Relaxed crystal structures

BaMnO2 (P21/c), relaxed in r2SCAN+U:
{"group": "P2_1/c", "cell": {"a": 6.564, "b": 7.484, "c": 5.98, "beta": 111.84}, "sites": [["Ba", "4e", 0.3621, 0.5764, 0.1999], ["Mn", "4e", 0.1154, 0.1545, 0.0799], ["O", "4e", 0.2112, 0.6069, 0.5623], ["O", "4e", 0.3047, 0.2237, 0.4224]]}

SrMnO2 (P21/c), relaxed in r2SCAN+U:
{"group": "P2_1/c", "cell": {"a": 6.346, "b": 7.053, "c": 5.915, "beta": 110.02}, "sites": [["Sr", "4e", 0.3816, 0.589, 0.2155], ["Mn", "4e", 0.1131, 0.1588, 0.1028], ["O", "4e", 0.218, 0.6101, 0.5403], ["O", "4e", 0.313, 0.1988, 0.452]]}
